Relaxed crystal structures

Cu3Si2S6 (P1), no spin, relaxed in PBE:
{"group": "P1", "cell": {"a": 6.398, "b": 6.395, "c": 6.198, "alpha": 98.11, "beta": 98.88, "gamma": 120.69}, "sites": [["Si", "1a", 0.9153, 0.0847, 0], ["Si", "1a", 0.0805, 0.9138, 0.5135], ["Cu", "1a", 0.5379, 0.3758, 0.9758], ["Cu", "1a", 0.2244, 0.7228, 0.9782], ["Cu", "1a", 0.7284, 0.2339, 0.4885], ["S", "1a", 0.2617, 0.4317, 0.1243], ["S", "1a", 0.4205, 0.2697, 0.5932], ["S", "1a", 0.9324, 0.7831, 0.1292], ["S", "1a", 0.7805, 0.9364, 0.6296], ["S", "1a", 0.6144, 0.0966, 0.1037], ["S", "1a", 0.1051, 0.618, 0.597]]}

RbCu3S2 (P-3m1), relaxed in PBE:
{"group": "P-3m1", "cell": {"a": 5.339, "c": 6.408}, "sites": [["Rb", "1a", 0, 0, 0], ["Cu", "3f", 0.5, 0, 0.5], ["S", "2d", "1/3", "2/3", 0.2596]]}
